Relaxed structures from a DFT study of Mg substituting for Al at the (112)[1-10] symmetric tilt grain boundary in θ-CuAl2

They can include metastable forms and reference structures, such as a clean host or a free molecule. Learned potentials proposed many of the starting structures, and made any amorphous part.

A periodic cell (Al91Cu46Mg), relaxed in r2SCAN with the first 26 atoms held:
138
Lattice="8.4873 4.8752 0 0 9.7504 0 0 0 24.1337" pbc="T T T"
Cu 2.206 10.492 0.028
Al 5.259 6.214 0.235
Cu 5.397 8.657 0.212
Al 5.373 11.349 0.301
Al 1.018 3.475 0.866
Al 1.043 8.431 1.056
Cu 7.33 7.245 1.544
Cu 3.241 7.186 1.645
Cu 7.439 12.091 1.563
Cu 3.236 2.311 1.651
Al 3.938 4.649 1.85
Al 6.684 4.675 1.794
Al 3.839 9.618 1.832
Al 6.823 9.653 1.849
Cu 1.075 7.252 22.241
Cu 5.279 7.357 22.188
Al 4.603 9.841 22.171
Cu 5.276 12.266 22.185
Cu 1.073 2.346 22.286
Al 7.438 8.477 22.813
Al 7.352 13.242 23.09
Al 3.236 3.047 23.456
Al 3.141 7.976 23.458
Al 8.261 5.855 23.911
Al 8.46 10.733 23.936
Cu 2.489 5.522 24.067
Al 1.083 1.111 2.406
Al 1.127 5.881 2.394
Al 5.322 7.291 3.087
Al 5.343 12.124 3.077
Cu 7.449 6.036 3.743
Al 2.417 3.532 3.823
Cu 3.226 6.002 3.815
Al 2.435 8.403 3.824
Al 8.246 8.423 3.786
Cu 3.216 10.893 3.832
Cu 7.486 10.925 3.799
Al 8.25 13.324 3.769
Al 5.345 4.731 4.458
Al 5.346 9.607 4.465
Al 1.088 1.219 5.218
Al 1.109 6.089 5.222
Cu 7.467 4.839 5.846
Al 3.99 2.371 5.899
Cu 3.219 4.801 5.903
Al 3.994 7.245 5.895
Al 6.709 7.272 5.864
Cu 3.224 9.687 5.898
Cu 7.463 9.708 5.868
Al 6.694 12.156 5.866
Al 1.089 3.556 6.527
Al 1.098 8.437 6.513
Al 5.345 4.897 7.281
Al 5.345 9.77 7.309
Al 8.247 6.117 7.946
Al 8.273 11.011 7.911
Cu 7.47 13.387 7.941
Cu 3.213 3.604 7.988
Al 2.45 6.063 7.984
Cu 3.224 8.476 7.978
Cu 7.467 8.507 7.953
Al 2.435 10.941 7.978
Al 5.343 7.22 8.618
Al 5.348 12.122 8.623
Al 1.079 3.642 9.32
Al 1.098 8.691 9.291
Al 6.701 4.934 9.865
Al 6.786 9.886 9.861
Al 3.963 9.694 9.998
Cu 3.207 2.347 10.112
Al 3.838 4.778 10.081
Cu 3.199 7.271 10.115
Cu 7.386 7.337 10.174
Cu 7.421 12.284 10.207
Al 1.044 6.1 10.634
Al 1.138 1.369 11.023
Al 5.317 6.575 11.409
Al 5.229 11.601 11.395
Al 0.299 8.743 11.839
Al 0.01 3.845 11.864
Cu 5.936 9.031 11.928
Cu 6.369 4.079 12.144
Cu 3.03 5.951 12.246
Al 3.271 8.395 12.316
Al 3.078 3.282 12.363
Mg 7.482 11.149 12.929
Al 7.462 6.187 13.061
Cu 1.055 2.512 13.639
Cu 1.245 7.43 13.658
Cu 5.264 7.428 13.72
Cu 5.199 12.355 13.731
Al 1.621 4.979 13.905
Al 4.626 5.02 13.877
Al 1.867 9.958 13.881
Al 4.617 9.984 13.887
Al 7.377 8.653 14.468
Al 7.408 13.563 14.503
Al 3.138 2.51 15.151
Al 3.203 7.346 15.199
Al 0.242 1.299 15.836
Cu 1.056 8.605 15.828
Cu 1.008 3.697 15.87
Cu 5.261 3.75 15.906
Al 0.245 6.218 15.855
Al 6.043 6.219 15.895
Cu 5.277 8.635 15.885
Al 6.072 11.114 15.891
Al 3.134 5.015 16.54
Al 3.157 9.906 16.539
Al 7.381 8.535 17.296
Al 7.395 13.424 17.297
Al 1.79 2.472 17.941
Cu 1.018 4.918 17.935
Al 1.784 7.355 17.937
Cu 1.024 9.792 17.923
Cu 5.257 4.942 17.979
Al 4.501 7.387 17.965
Cu 5.271 9.829 17.977
Al 4.494 12.257 17.971
Al 7.388 6.192 18.591
Al 7.393 11.069 18.593
Al 3.138 4.853 19.374
Al 3.14 9.732 19.36
Cu 1.01 1.236 20.017
Al 0.207 3.614 19.994
Cu 1.007 6.116 20.015
Al 0.219 8.502 20
Al 6.043 3.685 20.055
Cu 5.263 6.153 20.055
Al 6.034 8.568 20.068
Cu 5.265 11.014 20.071
Al 3.13 2.502 20.692
Al 3.134 7.393 20.686
Al 7.387 5.94 21.378
Al 7.398 10.927 21.401
Al 1.728 4.748 21.911
Al 1.754 9.657 21.926
Al 4.547 4.928 22.08

A periodic cell (Al91Cu46Mg), relaxed in r2SCAN with the first 26 atoms held:
138
Lattice="8.4873 4.8752 0 0 9.7504 0 0 0 24.1337" pbc="T T T"
Cu 2.206 10.492 0.028
Al 5.259 6.214 0.235
Cu 5.397 8.657 0.212
Al 5.373 11.349 0.301
Al 1.018 3.475 0.866
Al 1.043 8.431 1.056
Cu 7.33 7.245 1.544
Cu 3.241 7.186 1.645
Cu 7.439 12.091 1.563
Cu 3.236 2.311 1.651
Al 3.938 4.649 1.85
Al 6.684 4.675 1.794
Al 3.839 9.618 1.832
Al 6.823 9.653 1.849
Cu 1.075 7.252 22.241
Cu 5.279 7.357 22.188
Al 4.603 9.841 22.171
Cu 5.276 12.266 22.185
Cu 1.073 2.346 22.286
Al 7.438 8.477 22.813
Al 7.352 13.242 23.09
Al 3.236 3.047 23.456
Al 3.141 7.976 23.458
Al 8.261 5.855 23.911
Al 8.46 10.733 23.936
Cu 2.489 5.522 24.067
Al 1.085 1.11 2.408
Al 1.127 5.883 2.395
Al 5.322 7.29 3.091
Al 5.346 12.124 3.076
Cu 7.45 6.036 3.745
Al 2.42 3.532 3.825
Cu 3.228 6 3.815
Al 2.437 8.402 3.824
Al 8.249 8.425 3.786
Cu 3.22 10.893 3.832
Cu 7.488 10.924 3.801
Al 8.252 13.323 3.771
Al 5.35 4.728 4.462
Al 5.352 9.609 4.467
Al 1.093 1.219 5.219
Al 1.113 6.087 5.226
Cu 7.472 4.837 5.849
Al 4.001 2.373 5.898
Cu 3.229 4.802 5.905
Al 3.998 7.242 5.893
Al 6.714 7.271 5.869
Cu 3.227 9.688 5.895
Cu 7.471 9.709 5.875
Al 6.709 12.155 5.875
Al 1.103 3.558 6.527
Al 1.094 8.432 6.514
Al 5.359 4.897 7.298
Al 5.35 9.771 7.301
Al 8.261 6.119 7.94
Al 8.264 11.003 7.947
Cu 3.238 3.609 7.998
Al 2.45 6.054 7.987
Cu 3.219 8.468 7.961
Cu 7.482 8.501 7.956
Al 2.444 10.946 7.976
Cu 7.473 13.396 7.959
Al 5.36 7.236 8.611
Al 5.362 12.107 8.627
Al 1.105 3.673 9.31
Al 1.104 8.668 9.291
Al 6.756 4.972 9.904
Al 6.753 9.83 9.87
Al 3.919 9.681 9.983
Cu 3.234 2.353 10.115
Al 3.917 4.778 10.089
Cu 3.214 7.265 10.102
Cu 7.434 7.371 10.205
Cu 7.41 12.237 10.206
Al 1.069 6.136 10.679
Al 1.177 1.336 10.955
Al 5.302 6.712 11.361
Al 5.238 11.476 11.416
Al 0.25 8.725 11.828
Al 0.176 3.896 11.863
Cu 6.297 3.986 12.071
Cu 6.191 9.037 12.107
Cu 3.093 5.962 12.258
Al 3.176 8.416 12.291
Al 3.157 3.282 12.369
Al 7.51 11.15 12.867
Mg 7.482 6.229 12.988
Cu 1.17 7.36 13.624
Cu 1.132 2.587 13.682
Cu 5.186 7.458 13.718
Cu 5.252 12.279 13.731
Al 4.735 5.009 13.836
Al 1.784 9.975 13.85
Al 4.547 9.953 13.902
Al 1.778 4.987 13.986
Al 7.376 8.765 14.473
Al 7.406 13.457 14.455
Al 3.17 2.503 15.166
Al 3.158 7.343 15.183
Al 0.23 1.32 15.839
Cu 1.029 8.596 15.804
Cu 1.005 3.713 15.889
Cu 5.271 3.74 15.892
Al 0.235 6.204 15.853
Al 6.046 6.229 15.883
Cu 5.255 8.628 15.89
Al 6.053 11.089 15.897
Al 3.131 9.894 16.531
Al 3.152 5.018 16.553
Al 7.369 8.551 17.3
Al 7.392 13.409 17.278
Al 1.785 2.471 17.945
Cu 1.019 4.922 17.945
Al 1.775 7.357 17.93
Cu 1.011 9.789 17.911
Cu 5.266 4.939 17.969
Al 4.493 7.38 17.966
Cu 5.252 9.826 17.981
Al 4.492 12.257 17.967
Al 7.386 6.192 18.582
Al 7.385 11.068 18.598
Al 3.142 4.854 19.376
Al 3.126 9.73 19.355
Cu 1.003 1.235 20.014
Al 0.203 3.617 19.996
Cu 1.007 6.117 20.018
Al 0.218 8.501 19.996
Al 6.042 3.681 20.052
Cu 5.263 6.151 20.051
Al 6.03 8.568 20.066
Cu 5.259 11.013 20.072
Al 3.128 2.502 20.691
Al 3.133 7.393 20.685
Al 7.385 5.941 21.377
Al 7.395 10.926 21.401
Al 1.723 4.748 21.915
Al 1.756 9.656 21.922
Al 4.546 4.927 22.078

A periodic cell (Al91Cu46Mg), relaxed in r2SCAN with the first 26 atoms held:
138
Lattice="8.4873 4.8752 0 0 9.7504 0 0 0 24.1337" pbc="T T T"
Cu 2.206 10.492 0.028
Al 5.259 6.214 0.235
Cu 5.397 8.657 0.212
Al 5.373 11.349 0.301
Al 1.018 3.475 0.866
Al 1.043 8.431 1.056
Cu 7.33 7.245 1.544
Cu 3.241 7.186 1.645
Cu 7.439 12.091 1.563
Cu 3.236 2.311 1.651
Al 3.938 4.649 1.85
Al 6.684 4.675 1.794
Al 3.839 9.618 1.832
Al 6.823 9.653 1.849
Cu 1.075 7.252 22.241
Cu 5.279 7.357 22.188
Al 4.603 9.841 22.171
Cu 5.276 12.266 22.185
Cu 1.073 2.346 22.286
Al 7.438 8.477 22.813
Al 7.352 13.242 23.09
Al 3.236 3.047 23.456
Al 3.141 7.976 23.458
Al 8.261 5.855 23.911
Al 8.46 10.733 23.936
Cu 2.489 5.522 24.067
Al 1.087 1.109 2.405
Al 1.13 5.882 2.392
Al 5.323 7.294 3.086
Al 5.345 12.127 3.073
Cu 7.452 6.04 3.739
Al 2.422 3.535 3.823
Cu 3.231 6.004 3.814
Al 2.438 8.406 3.824
Al 8.253 8.427 3.78
Cu 3.221 10.896 3.831
Cu 7.49 10.93 3.794
Al 8.256 13.327 3.766
Al 5.35 4.732 4.457
Al 5.35 9.613 4.46
Al 1.094 1.222 5.214
Al 1.115 6.096 5.218
Cu 7.473 4.843 5.84
Al 4 2.38 5.895
Cu 3.228 4.81 5.903
Al 3.997 7.252 5.892
Al 6.712 7.276 5.854
Cu 3.229 9.694 5.896
Cu 7.47 9.716 5.858
Al 6.706 12.163 5.865
Al 1.102 3.566 6.519
Al 1.101 8.439 6.514
Al 5.358 4.905 7.282
Al 5.351 9.782 7.293
Al 8.263 6.128 7.925
Cu 7.482 8.514 7.931
Al 8.281 11.017 7.914
Cu 7.48 13.395 7.945
Cu 3.226 3.621 7.991
Al 2.458 6.072 7.986
Cu 3.228 8.483 7.973
Al 2.444 10.954 7.973
Al 5.354 7.237 8.608
Al 5.356 12.132 8.611
Al 1.087 3.684 9.317
Al 1.107 8.7 9.291
Al 6.745 9.88 9.817
Al 6.721 4.968 9.854
Al 3.946 9.702 9.996
Cu 3.211 2.367 10.1
Al 3.88 4.796 10.091
Cu 3.214 7.276 10.109
Cu 7.41 7.371 10.154
Cu 7.423 12.276 10.216
Al 1.078 6.136 10.676
Al 1.146 1.401 11.024
Al 5.346 6.649 11.391
Al 5.221 11.587 11.375
Al 0.032 3.904 11.84
Al 0.277 8.784 11.822
Cu 5.973 9.114 11.967
Cu 6.332 4.099 12.101
Cu 3.085 5.981 12.283
Al 3.222 8.424 12.29
Al 3.11 3.291 12.355
Al 7.503 11.232 12.733
Al 7.454 6.183 13.1
Cu 1.069 2.533 13.611
Cu 1.155 7.385 13.616
Cu 5.195 7.432 13.698
Cu 5.261 12.306 13.709
Al 1.66 4.974 13.921
Al 4.668 5.002 13.875
Al 1.821 9.96 13.867
Al 4.561 9.965 13.92
Mg 7.347 8.803 14.439
Al 7.409 13.489 14.466
Al 3.157 2.502 15.127
Al 3.147 7.33 15.166
Al 0.232 1.325 15.826
Cu 1.024 8.597 15.807
Cu 1.046 3.696 15.889
Cu 5.276 3.736 15.892
Al 0.243 6.205 15.88
Al 6.034 6.241 15.887
Cu 5.207 8.616 15.914
Al 6.05 11.094 15.923
Al 3.147 5.009 16.537
Al 3.124 9.902 16.532
Al 7.368 8.536 17.315
Al 7.392 13.403 17.281
Al 1.794 2.464 17.949
Al 1.763 7.351 17.937
Cu 1.007 9.788 17.91
Cu 1.022 4.909 17.951
Cu 5.262 4.936 17.968
Al 4.473 7.374 17.98
Cu 5.246 9.82 17.994
Al 4.497 12.255 17.975
Al 7.383 6.185 18.593
Al 7.385 11.058 18.611
Al 3.141 4.855 19.375
Al 3.124 9.733 19.361
Cu 1.004 1.23 20.017
Al 0.203 3.609 19.997
Cu 1.006 6.113 20.023
Al 0.216 8.498 20
Al 6.04 3.68 20.054
Cu 5.261 6.146 20.054
Al 6.03 8.563 20.068
Cu 5.258 11.012 20.079
Al 3.125 2.501 20.691
Al 3.134 7.391 20.685
Al 7.384 5.941 21.378
Al 7.395 10.926 21.406
Al 1.725 4.746 21.915
Al 1.752 9.655 21.926
Al 4.546 4.927 22.08

A periodic cell (Al91Cu46Mg), relaxed in r2SCAN with the first 26 atoms held:
138
Lattice="8.4873 4.8752 0 0 9.7504 0 0 0 24.1337" pbc="T T T"
Cu 2.206 10.492 0.028
Al 5.259 6.214 0.235
Cu 5.397 8.657 0.212
Al 5.373 11.349 0.301
Al 1.018 3.475 0.866
Al 1.043 8.431 1.056
Cu 7.33 7.245 1.544
Cu 3.241 7.186 1.645
Cu 7.439 12.091 1.563
Cu 3.236 2.311 1.651
Al 3.938 4.649 1.85
Al 6.684 4.675 1.794
Al 3.839 9.618 1.832
Al 6.823 9.653 1.849
Cu 1.075 7.252 22.241
Cu 5.279 7.357 22.188
Al 4.603 9.841 22.171
Cu 5.276 12.266 22.185
Cu 1.073 2.346 22.286
Al 7.438 8.477 22.813
Al 7.352 13.242 23.09
Al 3.236 3.047 23.456
Al 3.141 7.976 23.458
Al 8.261 5.855 23.911
Al 8.46 10.733 23.936
Cu 2.489 5.522 24.067
Al 1.088 1.109 2.409
Al 1.131 5.885 2.393
Al 5.324 7.295 3.087
Al 5.345 12.13 3.074
Cu 7.455 6.042 3.742
Al 2.424 3.537 3.827
Cu 3.232 6.008 3.814
Al 2.441 8.409 3.829
Al 8.254 8.429 3.782
Cu 3.223 10.896 3.835
Cu 7.49 10.933 3.795
Al 8.259 13.33 3.768
Al 5.358 4.735 4.459
Al 5.349 9.613 4.465
Al 1.099 1.231 5.222
Al 1.118 6.103 5.223
Cu 7.485 4.848 5.846
Al 3.998 2.381 5.9
Cu 3.238 4.817 5.899
Al 3.999 7.257 5.897
Al 6.718 7.28 5.859
Cu 3.225 9.7 5.908
Cu 7.473 9.722 5.857
Al 6.71 12.169 5.87
Al 1.11 3.58 6.526
Al 1.105 8.443 6.53
Al 5.376 4.916 7.285
Al 5.348 9.779 7.292
Al 8.284 6.142 7.931
Cu 7.486 8.526 7.929
Al 8.28 11.015 7.928
Cu 3.247 3.642 7.986
Al 2.462 6.07 7.993
Cu 3.228 8.477 7.981
Al 2.455 10.964 8
Cu 7.484 13.402 7.95
Al 5.354 7.242 8.613
Al 5.383 12.132 8.602
Al 1.104 3.72 9.327
Al 1.104 8.599 9.325
Al 6.731 9.871 9.826
Al 6.829 4.988 9.897
Al 3.933 9.711 10.001
Cu 3.301 2.425 10.077
Al 3.954 4.814 10.086
Cu 3.229 7.255 10.118
Cu 7.391 7.42 10.139
Cu 7.408 12.245 10.205
Al 1.065 6.135 10.783
Mg 1.214 1.32 11.029
Al 5.374 6.674 11.394
Al 5.255 11.567 11.4
Al 0.028 3.873 11.857
Al 0.181 8.68 11.872
Cu 5.993 9.119 12.007
Cu 6.235 4.138 12.091
Cu 3.114 5.991 12.294
Al 3.181 8.433 12.284
Al 3.128 3.303 12.353
Al 7.463 11.126 12.952
Al 7.439 6.17 13.165
Cu 1.039 2.536 13.648
Cu 1.143 7.359 13.648
Cu 5.233 7.441 13.71
Cu 5.241 12.308 13.729
Al 1.649 4.965 13.898
Al 4.634 5.005 13.92
Al 1.766 9.938 13.878
Al 4.523 9.971 13.922
Al 7.347 8.726 14.466
Al 7.384 13.49 14.489
Al 3.135 2.498 15.141
Al 3.161 7.333 15.16
Cu 1.023 8.582 15.822
Al 0.223 1.3 15.859
Cu 0.994 3.694 15.867
Cu 5.26 3.728 15.914
Al 0.235 6.187 15.853
Al 6.037 6.22 15.902
Cu 5.248 8.62 15.889
Al 6.057 11.086 15.896
Al 3.133 5.012 16.538
Al 3.13 9.891 16.531
Al 7.365 8.533 17.295
Al 7.384 13.397 17.298
Al 1.783 2.464 17.941
Cu 1.014 4.905 17.934
Al 1.771 7.342 17.932
Cu 1.01 9.778 17.919
Cu 5.253 4.934 17.979
Al 4.48 7.376 17.971
Cu 5.252 9.817 17.98
Al 4.486 12.248 17.975
Al 7.382 6.184 18.592
Al 7.383 11.054 18.598
Al 3.134 4.849 19.375
Al 3.128 9.723 19.361
Cu 1.004 1.23 20.015
Al 0.204 3.609 19.996
Cu 1.003 6.108 20.015
Al 0.217 8.493 20.003
Al 6.04 3.679 20.056
Cu 5.26 6.147 20.056
Al 6.029 8.562 20.066
Cu 5.26 11.009 20.073
Al 3.127 2.498 20.691
Al 3.13 7.386 20.687
Al 7.383 5.94 21.38
Al 7.396 10.925 21.403
Al 1.728 4.747 21.911
Al 1.757 9.655 21.923
Al 4.546 4.927 22.082

A periodic cell (Al91Cu46Mg), relaxed in r2SCAN with the first 26 atoms held:
138
Lattice="8.4873 4.8752 0 0 9.7504 0 0 0 24.1337" pbc="T T T"
Cu 2.206 10.492 0.028
Al 5.259 6.214 0.235
Cu 5.397 8.657 0.212
Al 5.373 11.349 0.301
Al 1.018 3.475 0.866
Al 1.043 8.431 1.056
Cu 7.33 7.245 1.544
Cu 3.241 7.186 1.645
Cu 7.439 12.091 1.563
Cu 3.236 2.311 1.651
Al 3.938 4.649 1.85
Al 6.684 4.675 1.794
Al 3.839 9.618 1.832
Al 6.823 9.653 1.849
Cu 1.075 7.252 22.241
Cu 5.279 7.357 22.188
Al 4.603 9.841 22.171
Cu 5.276 12.266 22.185
Cu 1.073 2.346 22.286
Al 7.438 8.477 22.813
Al 7.352 13.242 23.09
Al 3.236 3.047 23.456
Al 3.141 7.976 23.458
Al 8.261 5.855 23.911
Al 8.46 10.733 23.936
Cu 2.489 5.522 24.067
Al 1.086 1.11 2.405
Al 1.129 5.881 2.393
Al 5.321 7.294 3.085
Al 5.345 12.127 3.075
Cu 7.451 6.042 3.739
Al 2.42 3.535 3.824
Cu 3.228 6.004 3.814
Al 2.438 8.406 3.823
Al 8.251 8.427 3.784
Cu 3.221 10.896 3.832
Cu 7.489 10.928 3.796
Al 8.255 13.327 3.765
Al 5.348 4.735 4.454
Al 5.351 9.61 4.464
Al 1.094 1.228 5.215
Al 1.112 6.092 5.222
Cu 7.472 4.846 5.836
Al 3.995 2.38 5.898
Cu 3.225 4.809 5.904
Al 3.995 7.25 5.893
Al 6.713 7.28 5.862
Cu 3.228 9.694 5.897
Cu 7.469 9.714 5.866
Al 6.703 12.159 5.861
Al 1.099 3.565 6.531
Al 1.1 8.442 6.51
Al 5.353 4.909 7.274
Al 5.351 9.778 7.3
Al 8.27 6.132 7.924
Al 8.27 11.015 7.924
Cu 7.478 13.398 7.928
Cu 3.229 3.623 7.999
Al 2.446 6.068 7.987
Cu 3.218 8.483 7.97
Cu 7.48 8.512 7.955
Al 2.446 10.954 7.977
Al 5.351 7.245 8.601
Al 5.354 12.123 8.609
Al 1.093 3.703 9.322
Al 1.092 8.686 9.301
Al 6.696 4.983 9.815
Al 6.754 9.874 9.849
Al 3.941 9.701 9.994
Cu 3.217 2.364 10.106
Al 3.874 4.785 10.109
Cu 3.195 7.276 10.1
Cu 7.418 7.367 10.202
Cu 7.401 12.283 10.187
Al 1.048 6.169 10.732
Al 1.174 1.359 10.977
Al 5.287 6.7 11.343
Al 5.247 11.562 11.395
Al 0.186 8.778 11.826
Al 0.083 3.917 11.852
Cu 6.205 4.143 12.022
Cu 6.054 9.098 12.031
Cu 3.086 5.991 12.284
Al 3.197 8.436 12.282
Al 3.105 3.278 12.362
Al 7.462 6.295 12.839
Al 7.469 11.144 12.936
Cu 1.038 2.543 13.637
Cu 1.169 7.385 13.59
Cu 5.241 7.437 13.694
Cu 5.21 12.317 13.706
Al 1.681 4.982 13.928
Al 4.654 5.006 13.888
Al 1.767 9.951 13.86
Al 4.536 9.978 13.909
Al 7.357 8.713 14.445
Mg 7.404 13.616 14.451
Al 3.123 2.501 15.138
Al 3.174 7.333 15.142
Al 0.239 6.224 15.849
Cu 1.087 8.585 15.843
Al 0.233 1.308 15.86
Cu 0.982 3.705 15.861
Cu 5.218 3.731 15.92
Al 6.035 6.221 15.904
Cu 5.264 8.627 15.872
Al 6.053 11.114 15.883
Al 3.123 5.021 16.535
Al 3.147 9.898 16.53
Al 7.367 8.531 17.283
Al 7.387 13.406 17.314
Al 1.772 2.469 17.941
Cu 1.008 4.913 17.932
Al 1.791 7.347 17.944
Cu 1.021 9.783 17.931
Cu 5.248 4.936 17.983
Al 4.503 7.38 17.967
Cu 5.259 9.823 17.97
Al 4.475 12.248 17.979
Al 7.383 6.184 18.601
Al 7.383 11.056 18.603
Al 3.131 4.854 19.373
Al 3.135 9.734 19.361
Cu 1.006 1.234 20.023
Al 0.202 3.612 19.996
Cu 1.004 6.109 20.017
Al 0.217 8.495 20.001
Al 6.04 3.679 20.055
Cu 5.258 6.148 20.059
Al 6.028 8.564 20.065
Cu 5.26 11.008 20.072
Al 3.129 2.501 20.69
Al 3.129 7.39 20.683
Al 7.383 5.938 21.382
Al 7.395 10.927 21.402
Al 1.724 4.746 21.914
Al 1.755 9.655 21.927
Al 4.544 4.926 22.082

A periodic cell (Al91Cu46Mg), relaxed in r2SCAN with the first 26 atoms held:
138
Lattice="8.4873 4.8752 0 0 9.7504 0 0 0 24.1337" pbc="T T T"
Cu 2.206 10.492 0.028
Al 5.259 6.214 0.235
Cu 5.397 8.657 0.212
Al 5.373 11.349 0.301
Al 1.018 3.475 0.866
Al 1.043 8.431 1.056
Cu 7.33 7.245 1.544
Cu 3.241 7.186 1.645
Cu 7.439 12.091 1.563
Cu 3.236 2.311 1.651
Al 3.938 4.649 1.85
Al 6.684 4.675 1.794
Al 3.839 9.618 1.832
Al 6.823 9.653 1.849
Cu 1.075 7.252 22.241
Cu 5.279 7.357 22.188
Al 4.603 9.841 22.171
Cu 5.276 12.266 22.185
Cu 1.073 2.346 22.286
Al 7.438 8.477 22.813
Al 7.352 13.242 23.09
Al 3.236 3.047 23.456
Al 3.141 7.976 23.458
Al 8.261 5.855 23.911
Al 8.46 10.733 23.936
Cu 2.489 5.522 24.067
Al 1.09 1.109 2.404
Al 1.134 5.883 2.395
Al 5.323 7.295 3.087
Al 5.35 12.128 3.075
Cu 7.455 6.041 3.734
Al 2.427 3.535 3.829
Cu 3.235 6.001 3.815
Al 2.444 8.404 3.828
Al 8.259 8.429 3.78
Cu 3.229 10.896 3.828
Cu 7.497 10.928 3.795
Al 8.261 13.328 3.766
Al 5.351 4.736 4.46
Al 5.366 9.616 4.461
Al 1.103 1.223 5.203
Al 1.125 6.096 5.223
Cu 7.478 4.842 5.829
Al 4.003 2.384 5.896
Cu 3.232 4.81 5.915
Al 4.019 7.242 5.886
Al 6.73 7.285 5.854
Cu 3.251 9.687 5.886
Cu 7.487 9.721 5.867
Al 6.703 12.162 5.859
Al 1.117 3.568 6.544
Al 1.118 8.451 6.52
Al 5.358 4.903 7.288
Al 5.378 9.789 7.302
Al 8.29 6.142 7.881
Cu 7.51 8.528 7.947
Al 2.484 10.961 7.94
Al 8.296 11.047 7.927
Cu 7.46 13.4 7.926
Cu 3.233 3.625 8.019
Al 2.474 6.084 8.006
Cu 3.293 8.47 7.956
Al 5.39 7.238 8.607
Al 5.356 12.134 8.637
Al 1.099 3.749 9.369
Mg 1.152 8.778 9.399
Al 6.789 9.903 9.848
Al 6.785 4.991 9.85
Al 3.992 9.691 9.979
Cu 3.168 2.34 10.126
Al 3.922 4.771 10.121
Cu 3.262 7.237 10.116
Cu 7.434 7.395 10.155
Cu 7.393 12.298 10.236
Al 1.036 6.191 10.863
Al 1.101 1.465 11.215
Al 5.372 6.674 11.388
Al 5.227 11.585 11.394
Al 0.081 8.81 11.939
Al 8.435 8.794 11.897
Cu 5.905 9.128 11.962
Cu 6.105 4.194 12.052
Cu 3.114 5.98 12.296
Al 3.149 8.426 12.271
Al 3.109 3.291 12.379
Al 7.405 11.134 12.998
Al 7.372 6.189 13.233
Cu 1.009 2.542 13.639
Cu 1.103 7.392 13.631
Cu 5.201 7.454 13.709
Cu 5.209 12.326 13.73
Al 1.614 4.987 13.887
Al 1.769 9.951 13.893
Al 4.505 9.979 13.912
Al 4.583 5.02 13.965
Al 7.321 8.748 14.486
Al 7.357 13.5 14.499
Al 3.114 2.507 15.161
Al 3.131 7.339 15.156
Cu 1.006 8.588 15.832
Al 0.215 1.308 15.864
Cu 0.981 3.707 15.862
Cu 5.244 3.729 15.925
Al 0.217 6.198 15.86
Al 6.025 6.232 15.913
Cu 5.225 8.629 15.889
Al 6.036 11.091 15.892
Al 3.114 5.024 16.543
Al 3.114 9.899 16.539
Al 7.355 8.536 17.297
Al 7.372 13.401 17.308
Al 1.767 2.47 17.939
Cu 1.001 4.911 17.939
Al 1.759 7.347 17.936
Cu 0.999 9.784 17.926
Cu 5.242 4.941 17.982
Al 4.467 7.382 17.977
Cu 5.242 9.821 17.981
Al 4.467 12.251 17.984
Al 7.373 6.191 18.598
Al 7.375 11.057 18.604
Al 3.126 4.852 19.377
Al 3.12 9.731 19.365
Cu 0.997 1.235 20.02
Al 0.195 3.612 19.998
Cu 0.997 6.113 20.018
Al 0.21 8.497 20.009
Al 6.034 3.682 20.057
Cu 5.253 6.15 20.058
Al 6.022 8.565 20.066
Cu 5.253 11.011 20.073
Al 3.123 2.502 20.694
Al 3.127 7.39 20.686
Al 7.379 5.938 21.383
Al 7.391 10.925 21.405
Al 1.726 4.748 21.911
Al 1.756 9.656 21.924
Al 4.542 4.928 22.083
